Relaxed structures: P42/nmc Zn3P2(100) on Amm2 BaTiO3(010)

1 cell of Zn3P2(100) on 4 of BaTiO3(010), with [010] along [100]; the film is strained by +0.5% and −0.7% in the plane and −0.1% along its normal. The learned potential PET-MAD placed the film on the substrate, for up to three pairs of terminations. DFT then relaxed up to 6 Å on each side of the interface, with the rest of the substrate held and the rest of the film rigid, and the same atoms of each slab alone.

The interface (28 Ba, 84 O, 48 P, 28 Ti and 72 Zn atoms), relaxed in r2SCAN+rVV10:
260
Lattice="7.9432 0 0 0 11.3665 0 0 0 57.6" pbc="T T F"
O 1.984 1.417 7.086
O 5.955 1.417 7.086
O 1.984 7.101 7.086
O 5.955 7.101 7.086
Ba 0.003 0.006 8.146
Ba 3.975 0.006 8.146
Ba 0.003 5.689 8.146
Ba 3.975 5.689 8.146
O 3.967 3.015 8.244
O 7.938 3.015 8.244
O 3.967 8.698 8.244
O 7.938 8.698 8.244
Ti 1.995 2.628 8.329
Ti 5.967 2.628 8.329
Ti 1.995 8.311 8.329
Ti 5.967 8.311 8.329
O 1.982 4.432 9.63
O 5.954 4.432 9.63
O 1.982 10.115 9.63
O 5.954 10.115 9.63
O 1.986 1.513 9.749
O 5.958 1.513 9.749
O 1.986 7.196 9.749
O 5.958 7.196 9.749
O 3.968 0.065 11.079
O 7.94 0.065 11.079
Ba 0.003 2.854 11.129
Ba 3.974 2.854 11.129
Ti 1.992 5.599 11.075
Ti 5.964 5.599 11.075
O 3.968 5.748 11.079
O 7.94 5.748 11.079
Ba 0.003 8.537 11.129
Ba 3.974 8.537 11.129
Ti 1.992 11.283 11.075
Ti 5.964 11.283 11.075
O 1.986 1.513 12.539
O 5.957 1.513 12.539
O 1.986 4.354 12.493
O 5.957 4.354 12.493
O 1.986 7.196 12.539
O 5.957 7.196 12.539
O 1.986 10.038 12.493
O 5.957 10.038 12.493
Ba 0 0.007 13.933
Ba 3.972 0.007 13.933
Ti 1.986 2.783 13.933
Ti 5.957 2.783 13.933
O 0 2.919 13.933
O 3.972 2.919 13.933
Ba 0 5.691 13.933
Ba 3.972 5.691 13.933
Ti 1.986 8.466 13.933
Ti 5.957 8.466 13.933
O 0 8.603 13.933
O 3.972 8.603 13.933
O 1.986 1.513 15.327
O 5.957 1.513 15.327
O 1.986 7.196 15.327
O 5.957 7.196 15.327
O 1.986 4.354 15.373
O 5.957 4.354 15.373
O 1.986 10.038 15.373
O 5.957 10.038 15.373
O 0 0.078 16.767
O 3.972 0.078 16.767
Ba 0 2.849 16.767
Ba 3.972 2.849 16.767
Ti 1.986 5.625 16.767
Ti 5.957 5.625 16.767
O 0 5.761 16.767
O 3.972 5.761 16.767
Ba 0 8.532 16.767
Ba 3.972 8.532 16.767
Ti 1.986 11.308 16.767
Ti 5.957 11.308 16.767
O 1.986 1.513 18.207
O 5.957 1.513 18.207
O 1.986 4.354 18.161
O 5.957 4.354 18.161
O 1.986 7.196 18.207
O 5.957 7.196 18.207
O 1.986 10.038 18.161
O 5.957 10.038 18.161
Ba 0 0.007 19.601
Ba 3.972 0.007 19.601
Ti 1.986 2.783 19.601
Ti 5.957 2.783 19.601
O 0 2.919 19.601
O 3.972 2.919 19.601
Ba 0 5.691 19.601
Ba 3.972 5.691 19.601
Ti 1.986 8.466 19.601
Ti 5.957 8.466 19.601
O 0 8.603 19.601
O 3.972 8.603 19.601
O 1.989 1.523 20.991
O 5.961 1.518 20.993
O 1.994 7.215 20.989
O 5.965 7.207 21.001
O 1.994 4.357 21.093
O 5.966 4.353 21.096
O 1.99 10.046 21.086
O 5.962 10.041 21.072
O 0.025 0.101 22.441
O 4.005 0.098 22.438
Ba 3.942 2.892 22.406
Ba 7.941 2.891 22.418
Ba 3.966 8.567 22.385
Ba 7.941 8.566 22.384
Ti 5.894 11.341 22.429
Ti 1.931 5.628 22.489
Ti 5.904 5.641 22.465
O 0.036 5.78 22.458
O 4.017 5.779 22.459
Ti 1.92 11.341 22.457
O 2.001 1.555 23.804
O 5.967 1.553 23.808
O 1.997 7.227 23.821
O 5.97 7.201 23.852
O 1.98 10.181 23.94
O 5.954 10.159 23.916
O 2.014 4.49 23.96
O 5.991 4.485 23.968
Ti 5.881 2.796 25.122
O 0.081 3.007 25.149
O 3.988 3.008 25.136
Ti 2.021 8.491 25.106
Ti 6.001 8.498 25.102
O 3.947 8.727 25.103
O 7.937 8.727 25.104
Ti 1.937 2.71 25.207
Ba 4 0.107 25.398
Ba 7.882 0.122 25.401
Ba 0.004 5.831 25.462
Ba 3.979 5.846 25.464
O 1.995 1.46 26.528
O 5.976 1.699 26.541
O 1.972 7.438 26.587
O 5.941 7.579 26.648
Zn 5.931 8.96 28.13
Zn 5.958 2.747 28.202
Zn 1.955 8.612 28.195
Zn 1.973 0.498 28.273
P 4.089 4.438 28.276
P 7.769 4.458 28.287
P 0.084 10.114 28.309
P 3.834 10.108 28.31
Zn 1.965 5.34 28.736
Zn 5.922 5.728 28.904
P 5.931 1.572 30.218
Zn 4.154 0.043 30.308
Zn 7.712 0.047 30.31
P 1.957 1.683 30.26
Zn 0.175 3.246 30.26
Zn 3.749 3.237 30.256
P 1.954 7.188 30.271
P 5.925 7.514 30.346
Zn 0.061 8.553 30.257
Zn 3.847 8.552 30.261
Zn 1.955 5.598 32.005
Zn 5.928 5.832 32.054
Zn 1.959 0.446 32.241
Zn 5.928 2.757 32.234
P 3.995 4.457 32.32
P 7.861 4.454 32.325
P 0.013 10.152 32.311
P 3.902 10.151 32.31
Zn 5.929 8.914 32.531
Zn 1.956 8.82 32.567
Zn 4.213 0.048 34.287
Zn 7.644 0.048 34.289
P 1.962 1.558 34.286
P 5.927 1.654 34.289
Zn 0.232 3.151 34.287
Zn 3.676 3.164 34.286
Zn 3.963 6.091 34.293
Zn 7.895 6.085 34.294
P 1.956 7.244 34.291
P 5.93 7.309 34.286
Zn 1.953 8.843 36.015
Zn 5.927 8.906 36.009
Zn 1.96 0.413 36.304
Zn 5.916 2.862 36.269
P 3.953 4.481 36.268
P 7.9 4.469 36.269
P 3.927 10.167 36.299
P 7.925 10.169 36.302
Zn 1.951 5.729 36.567
Zn 5.931 5.796 36.563
Zn 4.21 0.115 38.282
Zn 7.642 0.117 38.284
P 1.957 1.625 38.28
P 5.923 1.719 38.286
Zn 0.235 3.224 38.285
Zn 3.666 3.237 38.283
P 1.953 7.335 38.281
P 5.926 7.401 38.28
Zn 3.919 8.556 38.28
Zn 7.932 8.559 38.282
Zn 1.953 5.74 40.006
Zn 5.932 5.802 40.005
Zn 1.962 0.415 40.257
Zn 5.918 2.868 40.301
P 3.955 4.484 40.295
P 7.902 4.474 40.298
P 3.926 10.166 40.263
P 7.929 10.167 40.267
Zn 1.955 8.842 40.553
Zn 5.928 8.914 40.559
Zn 4.213 0.048 42.276
Zn 7.644 0.048 42.279
P 1.962 1.558 42.275
P 5.927 1.654 42.278
Zn 0.232 3.151 42.276
Zn 3.676 3.164 42.275
Zn 3.963 6.091 42.282
Zn 7.895 6.085 42.283
P 1.956 7.244 42.28
P 5.93 7.309 42.276
Zn 1.953 8.843 44.004
Zn 5.927 8.906 43.998
Zn 1.96 0.413 44.293
Zn 5.916 2.862 44.258
P 3.953 4.481 44.257
P 7.9 4.469 44.258
P 3.927 10.167 44.288
P 7.925 10.169 44.291
Zn 1.951 5.729 44.556
Zn 5.931 5.796 44.553
Zn 4.224 0.117 46.241
Zn 7.633 0.123 46.243
P 1.959 7.365 46.226
Zn 3.952 8.508 46.215
Zn 7.91 8.514 46.221
P 1.953 1.609 46.286
P 5.921 1.738 46.294
Zn 0.263 3.247 46.254
Zn 3.635 3.258 46.253
P 5.932 7.346 46.269
Zn 1.96 6.039 48.148
P 3.926 4.569 48.227
P 7.937 4.572 48.223
Zn 5.929 5.993 48.201
P 3.932 10.125 48.23
P 7.914 10.135 48.237
Zn 1.969 0.453 48.299
Zn 5.935 3.009 48.264
Zn 1.948 8.985 48.877
Zn 5.928 8.968 48.863
Zn 4.458 0.441 49.674
Zn 7.425 0.462 49.686
Zn 3.437 2.937 49.729
Zn 0.508 2.95 49.72
Zn 3.947 6.355 49.976
Zn 7.908 6.357 49.974
P 1.957 7.29 50.393
P 5.926 7.298 50.423
P 1.956 1.364 50.518
P 5.923 1.996 50.468

The strained slab of P42/nmc Zn3P2(100) alone (48 P and 72 Zn atoms), relaxed in r2SCAN+rVV10:
120
Lattice="7.9432 0 0 0 11.3665 0 0 0 35.84" pbc="T T F"
P 4.087 4.529 6.718
P 7.74 4.525 6.718
P 0.125 10.142 6.802
P 3.755 10.14 6.799
Zn 5.912 3.04 6.946
Zn 1.94 0.277 7.101
Zn 1.939 8.732 7.092
Zn 1.941 5.256 7.184
Zn 5.912 9.503 7.154
Zn 5.915 5.774 7.415
P 5.91 1.559 8.738
Zn 0.189 3.423 8.75
Zn 3.693 3.422 8.748
P 1.941 1.785 8.821
P 1.941 7.122 8.825
Zn 4.094 0.109 8.878
Zn 7.73 0.113 8.879
P 5.914 7.548 8.877
Zn 0.066 8.534 8.965
Zn 3.818 8.532 8.961
Zn 1.936 5.577 10.613
Zn 5.909 5.882 10.63
Zn 1.942 0.522 10.793
Zn 5.906 2.735 10.768
P 3.998 4.474 10.886
P 7.818 4.471 10.889
P 0.001 10.19 10.869
P 3.878 10.186 10.868
Zn 5.913 8.954 11.127
Zn 1.939 8.889 11.208
Zn 4.191 0.068 12.853
Zn 7.622 0.069 12.855
P 1.939 1.578 12.852
P 5.905 1.675 12.855
Zn 0.21 3.172 12.852
Zn 3.653 3.185 12.852
Zn 3.941 6.111 12.858
Zn 7.872 6.106 12.86
P 1.934 7.265 12.856
P 5.908 7.33 12.852
Zn 1.93 8.863 14.581
Zn 5.905 8.927 14.575
Zn 5.894 2.883 14.835
P 3.931 4.501 14.833
P 7.878 4.489 14.835
Zn 1.938 0.433 14.87
P 3.904 10.187 14.865
P 7.903 10.189 14.868
Zn 1.928 5.749 15.133
Zn 5.908 5.816 15.129
Zn 4.188 0.136 16.848
P 1.934 1.645 16.846
Zn 3.643 3.257 16.849
P 1.931 7.355 16.847
P 5.904 7.421 16.846
Zn 3.897 8.576 16.845
Zn 7.91 8.579 16.848
Zn 7.619 0.137 16.85
P 5.9 1.74 16.852
Zn 0.212 3.245 16.851
Zn 1.93 5.76 18.572
Zn 5.909 5.822 18.57
Zn 1.939 0.435 18.823
P 3.903 10.186 18.829
P 7.906 10.188 18.832
Zn 5.895 2.889 18.867
P 3.932 4.504 18.861
P 7.88 4.494 18.863
Zn 1.933 8.862 19.119
Zn 5.906 8.935 19.124
Zn 4.191 0.068 20.842
Zn 7.622 0.069 20.844
P 1.939 1.578 20.841
P 5.905 1.675 20.844
Zn 0.21 3.172 20.841
Zn 3.653 3.185 20.841
Zn 3.941 6.111 20.847
Zn 7.872 6.106 20.849
P 1.934 7.265 20.845
P 5.908 7.33 20.841
Zn 1.93 8.863 22.57
Zn 5.905 8.927 22.564
Zn 5.894 2.883 22.824
P 3.931 4.501 22.822
P 7.878 4.489 22.824
Zn 1.938 0.433 22.859
P 3.904 10.187 22.854
P 7.903 10.189 22.857
Zn 1.928 5.749 23.122
Zn 5.908 5.816 23.118
Zn 4.202 0.137 24.807
Zn 7.61 0.144 24.809
Zn 0.241 3.267 24.819
Zn 3.612 3.278 24.819
P 1.936 7.386 24.792
P 5.91 7.367 24.834
Zn 3.93 8.529 24.78
Zn 7.887 8.535 24.787
P 1.931 1.629 24.852
P 5.899 1.759 24.86
Zn 1.937 6.059 26.714
Zn 5.912 3.03 26.83
P 3.903 4.59 26.793
P 7.915 4.593 26.788
Zn 5.906 6.013 26.767
P 3.909 10.146 26.796
P 7.891 10.155 26.802
Zn 1.947 0.473 26.864
Zn 1.925 9.005 27.443
Zn 5.905 8.988 27.429
Zn 4.436 0.461 28.239
Zn 7.403 0.482 28.252
Zn 0.486 2.97 28.285
Zn 3.414 2.957 28.295
Zn 3.924 6.376 28.542
Zn 7.885 6.378 28.54
P 5.901 2.016 29.033
P 1.934 7.311 28.959
P 5.903 7.319 28.989
P 1.934 1.385 29.084

The interface (28 Ba, 84 O, 48 P, 28 Ti and 72 Zn atoms), relaxed in r2SCAN+rVV10:
260
Lattice="7.9432 0 0 0 11.3665 0 0 0 57.6" pbc="T T F"
O 1.984 1.417 7.204
O 5.955 1.417 7.204
O 1.984 7.101 7.204
O 5.955 7.101 7.204
Ba 0.003 0.006 8.263
Ba 3.975 0.006 8.263
Ba 0.003 5.689 8.263
Ba 3.975 5.689 8.263
Ti 1.995 2.628 8.446
Ti 5.967 2.628 8.446
O 3.967 3.015 8.361
O 7.938 3.015 8.361
Ti 1.995 8.311 8.446
Ti 5.967 8.311 8.446
O 3.967 8.698 8.361
O 7.938 8.698 8.361
O 1.982 4.432 9.747
O 5.954 4.432 9.747
O 1.982 10.115 9.747
O 5.954 10.115 9.747
O 1.986 1.513 9.866
O 5.958 1.513 9.866
O 1.986 7.196 9.866
O 5.958 7.196 9.866
O 3.968 0.065 11.196
O 7.94 0.065 11.196
Ba 0.003 2.854 11.246
Ba 3.974 2.854 11.246
Ti 1.992 5.599 11.192
Ti 5.964 5.599 11.192
O 3.968 5.748 11.196
O 7.94 5.748 11.196
Ba 0.003 8.537 11.246
Ba 3.974 8.537 11.246
Ti 1.992 11.283 11.192
Ti 5.964 11.283 11.192
O 1.986 4.354 12.61
O 5.957 4.354 12.61
O 1.986 10.038 12.61
O 5.957 10.038 12.61
O 1.986 1.513 12.656
O 5.957 1.513 12.656
O 1.986 7.196 12.656
O 5.957 7.196 12.656
Ba 0 0.007 14.05
Ba 3.972 0.007 14.05
Ti 1.986 2.783 14.05
Ti 5.957 2.783 14.05
O 0 2.919 14.05
O 3.972 2.919 14.05
Ba 0 5.691 14.05
Ba 3.972 5.691 14.05
Ti 1.986 8.466 14.05
Ti 5.957 8.466 14.05
O 0 8.603 14.05
O 3.972 8.603 14.05
O 1.986 1.513 15.444
O 5.957 1.513 15.444
O 1.986 7.196 15.444
O 5.957 7.196 15.444
O 1.986 4.354 15.49
O 5.957 4.354 15.49
O 1.986 10.038 15.49
O 5.957 10.038 15.49
O 0 0.078 16.884
O 3.972 0.078 16.884
Ba 0 2.849 16.884
Ba 3.972 2.849 16.884
Ti 1.986 5.625 16.884
Ti 5.957 5.625 16.884
O 0 5.761 16.884
O 3.972 5.761 16.884
Ba 0 8.532 16.884
Ba 3.972 8.532 16.884
Ti 1.986 11.308 16.884
Ti 5.957 11.308 16.884
O 1.986 1.513 18.325
O 5.957 1.513 18.325
O 1.986 4.354 18.278
O 5.957 4.354 18.278
O 1.986 7.196 18.325
O 5.957 7.196 18.325
O 1.986 10.038 18.278
O 5.957 10.038 18.278
Ba 0 0.007 19.718
Ba 3.972 0.007 19.718
Ti 1.986 2.783 19.718
Ti 5.957 2.783 19.718
O 0 2.919 19.718
O 3.972 2.919 19.718
Ba 0 5.691 19.718
Ba 3.972 5.691 19.718
Ti 1.986 8.466 19.718
Ti 5.957 8.466 19.718
O 0 8.603 19.718
O 3.972 8.603 19.718
O 1.98 1.525 21.113
O 5.951 1.525 21.114
O 1.995 7.204 21.124
O 5.966 7.204 21.124
O 1.99 4.365 21.194
O 5.962 4.365 21.193
O 1.977 10.036 21.223
O 5.952 10.036 21.224
Ba 3.958 2.881 22.495
Ba 7.929 2.876 22.492
Ti 1.936 5.667 22.536
Ti 5.905 5.667 22.536
Ba 3.97 8.587 22.539
Ba 7.942 8.589 22.537
O 3.941 0.087 22.581
O 7.914 0.095 22.586
O 0.033 5.798 22.552
O 4.003 5.795 22.552
Ti 2.039 11.323 22.605
Ti 6.013 11.323 22.606
O 1.987 1.54 23.939
O 5.931 1.539 23.939
O 2.003 4.506 24.038
O 5.984 4.507 24.035
O 1.991 7.244 23.973
O 5.968 7.244 23.97
O 1.999 10.163 24.102
O 5.974 10.165 24.104
Ti 1.917 2.829 25.202
Ti 5.89 2.829 25.202
O 0.025 3.018 25.17
O 4.003 3.076 25.196
Ti 1.911 8.47 25.304
Ti 5.892 8.47 25.302
O 0.043 8.701 25.278
O 4.016 8.689 25.285
Ba 7.926 5.82 25.422
Ba 3.956 5.837 25.454
Ba 3.954 0.173 25.592
Ba 7.924 0.188 25.648
O 2.054 1.827 26.698
O 5.956 1.825 26.702
O 2.01 7.35 26.776
O 6.024 7.352 26.767
P 0.094 4.371 28.199
Zn 2.3 2.874 28.346
P 4.054 4.529 28.316
Zn 2.133 8.844 28.316
Zn 6.08 8.809 28.313
P 4.114 10.03 28.34
Zn 5.783 2.861 28.362
P 0.128 9.986 28.369
Zn 1.849 5.926 28.519
Zn 6.211 5.866 28.538
Zn 4.086 0.428 29.821
Zn 0.116 0.337 29.898
P 2.08 1.602 30.329
P 6.096 1.604 30.334
Zn 0.102 3.328 30.294
Zn 4.05 5.657 30.386
P 2.119 7.311 30.369
P 6.042 7.295 30.37
Zn 0.106 8.66 30.462
Zn 4.092 8.711 30.458
Zn 2.342 2.875 32.331
Zn 5.811 2.877 32.335
P 0.109 4.412 32.334
Zn 1.811 6.025 32.325
Zn 6.326 6.006 32.326
P 4.07 10.15 32.348
Zn 2.071 11.284 32.286
Zn 6.066 11.287 32.289
P 4.077 4.456 32.362
P 0.096 10.103 32.354
Zn 0.1 8.508 34.052
Zn 4.079 8.571 34.05
P 2.073 1.568 34.309
P 6.076 1.569 34.312
Zn 0.109 3.183 34.303
Zn 4.065 5.637 34.347
P 6.049 7.242 34.344
P 2.102 7.252 34.341
Zn 0.102 0.244 34.599
Zn 4.076 0.316 34.604
Zn 2.36 2.816 36.322
Zn 5.792 2.817 36.324
P 0.109 4.327 36.321
P 4.074 4.423 36.324
Zn 1.823 5.933 36.321
Zn 6.323 5.92 36.322
Zn 2.111 8.859 36.327
Zn 6.042 8.854 36.329
P 0.103 10.013 36.325
P 4.077 10.078 36.321
Zn 4.074 0.308 38.044
Zn 0.1 0.245 38.05
P 2.074 1.569 38.334
P 6.072 1.571 38.337
Zn 0.107 3.181 38.339
Zn 4.063 5.631 38.304
P 2.101 7.249 38.302
P 6.047 7.237 38.304
Zn 0.098 8.497 38.602
Zn 4.078 8.564 38.598
Zn 2.357 2.884 40.317
Zn 5.789 2.885 40.319
P 0.104 4.393 40.315
P 4.07 4.488 40.321
Zn 1.813 6.005 40.318
Zn 6.325 5.993 40.32
P 0.1 10.103 40.316
P 4.074 10.169 40.315
Zn 2.066 11.324 40.315
Zn 6.079 11.327 40.316
Zn 0.1 8.508 42.041
Zn 4.079 8.571 42.039
P 2.073 1.568 42.298
P 6.076 1.569 42.301
Zn 0.109 3.183 42.292
Zn 4.065 5.637 42.336
P 6.049 7.242 42.333
P 2.102 7.252 42.33
Zn 0.102 0.244 42.588
Zn 4.076 0.316 42.593
Zn 2.36 2.816 44.311
Zn 5.792 2.817 44.313
P 0.109 4.327 44.31
P 4.074 4.423 44.313
Zn 1.823 5.933 44.31
Zn 6.323 5.92 44.311
Zn 2.111 8.859 44.316
Zn 6.042 8.854 44.318
P 0.103 10.013 44.314
P 4.077 10.078 44.31
Zn 0.106 0.267 45.964
Zn 4.083 0.344 46.033
P 2.039 1.572 46.3
P 6.119 1.578 46.3
P 2.174 7.22 46.265
P 5.979 7.215 46.264
Zn 0.118 3.266 46.368
Zn 4.071 5.484 46.399
Zn 4.077 8.639 46.51
Zn 0.103 8.3 46.555
Zn 1.975 11.277 48.155
Zn 6.19 11.281 48.153
Zn 2.286 2.862 48.277
Zn 5.873 2.87 48.275
P 0.108 4.551 48.328
P 4.084 10.306 48.275
P 4.074 4.322 48.438
Zn 1.861 6.162 48.39
Zn 6.295 6.159 48.389
P 0.111 9.841 48.355
Zn 4.082 8.53 49.733
Zn 0.107 0.101 50.041
Zn 4.078 0.849 49.967
Zn 0.108 3.011 50.024
Zn 0.105 7.964 49.999
Zn 4.076 5.781 50.248
P 1.925 1.508 50.319
P 6.233 1.509 50.316
P 2.259 7.273 50.408
P 5.899 7.268 50.41

The strained slab of P42/nmc Zn3P2(100) alone (48 P and 72 Zn atoms), relaxed in r2SCAN+rVV10:
120
Lattice="7.9432 0 0 0 11.3665 0 0 0 35.84" pbc="T T F"
P 0.011 4.143 6.729
P 4.006 4.771 6.8
P 4.006 10.028 6.834
P 0.044 10.041 6.874
Zn 2.027 9.083 7.29
Zn 5.996 9.117 7.303
Zn 5.748 3.352 7.433
Zn 1.756 5.543 7.418
Zn 6.817 5.867 7.633
Zn 2.905 3.051 7.726
Zn 7.923 0.433 8.324
Zn 4.045 0.331 8.397
Zn 0.182 3.23 8.937
P 5.966 1.596 8.973
Zn 4.114 5.77 9.008
P 1.993 7.237 8.988
P 2.01 1.478 9.057
P 6.053 7.356 9.119
Zn 3.982 8.705 9.058
Zn 0.089 8.814 9.121
Zn 2.348 2.865 11.05
Zn 5.772 2.865 11.023
P 0.084 4.348 10.974
P 4.051 4.486 10.981
Zn 1.766 6.014 11.02
P 4.07 10.076 10.99
Zn 6.039 11.274 11.017
Zn 6.36 6 11.051
P 0.093 10.124 11.057
Zn 2.099 11.248 11.06
Zn 0.078 8.49 12.732
Zn 4.057 8.552 12.73
P 2.051 1.549 12.989
P 6.054 1.55 12.992
Zn 0.087 3.165 12.983
Zn 4.043 5.618 13.027
P 2.079 7.233 13.021
P 6.027 7.224 13.024
Zn 0.08 0.225 13.279
Zn 4.053 0.297 13.284
Zn 2.338 2.797 15.002
Zn 5.769 2.798 15.004
P 0.086 4.308 15.001
P 4.052 4.404 15.004
Zn 1.801 5.914 15.001
Zn 6.3 5.901 15.002
Zn 2.088 8.84 15.007
Zn 6.019 8.835 15.009
P 0.081 9.994 15.005
P 4.055 10.059 15.001
Zn 0.078 0.226 16.73
Zn 4.052 0.29 16.724
P 2.051 1.55 17.014
P 6.05 1.552 17.017
Zn 0.085 3.163 17.019
Zn 4.041 5.612 16.984
P 2.078 7.23 16.982
P 6.025 7.219 16.984
Zn 0.076 8.478 17.282
Zn 4.055 8.545 17.278
Zn 2.335 2.865 18.997
Zn 5.766 2.866 18.999
P 0.082 4.374 18.995
P 4.048 4.469 19.001
Zn 1.791 5.986 18.998
Zn 6.303 5.974 19
P 0.078 10.085 18.996
P 4.051 10.151 18.995
Zn 2.044 11.306 18.994
Zn 6.057 11.309 18.997
Zn 0.078 8.49 20.721
Zn 4.057 8.552 20.719
P 2.051 1.549 20.978
P 6.054 1.55 20.982
Zn 0.087 3.165 20.972
Zn 4.043 5.618 21.016
P 2.079 7.233 21.01
P 6.027 7.224 21.013
Zn 0.08 0.225 21.268
Zn 4.053 0.297 21.273
Zn 2.338 2.797 22.991
Zn 5.769 2.798 22.993
P 0.086 4.308 22.99
P 4.052 4.404 22.993
Zn 1.801 5.914 22.99
Zn 6.3 5.901 22.991
Zn 2.088 8.84 22.997
Zn 6.019 8.835 22.998
P 0.081 9.994 22.994
P 4.055 10.059 22.99
Zn 0.084 0.248 24.644
Zn 4.061 0.325 24.713
P 2.152 7.201 24.945
P 5.956 7.196 24.944
P 2.017 1.553 24.98
P 6.096 1.559 24.98
Zn 0.096 3.247 25.048
Zn 4.048 5.465 25.079
Zn 0.08 8.281 25.235
Zn 4.055 8.62 25.191
Zn 1.953 11.259 26.835
Zn 6.168 11.262 26.833
Zn 2.264 2.843 26.957
Zn 5.85 2.852 26.954
P 0.085 4.532 27.008
P 0.089 9.822 27.035
P 4.062 10.287 26.955
P 4.052 4.303 27.118
Zn 1.838 6.143 27.07
Zn 6.273 6.14 27.07
Zn 4.059 8.511 28.413
Zn 4.056 0.83 28.647
Zn 0.085 0.082 28.721
Zn 0.085 2.992 28.704
Zn 0.082 7.945 28.68
Zn 4.053 5.762 28.928
P 1.902 1.489 28.999
P 6.211 1.49 28.996
P 5.877 7.249 29.09
P 2.237 7.254 29.088
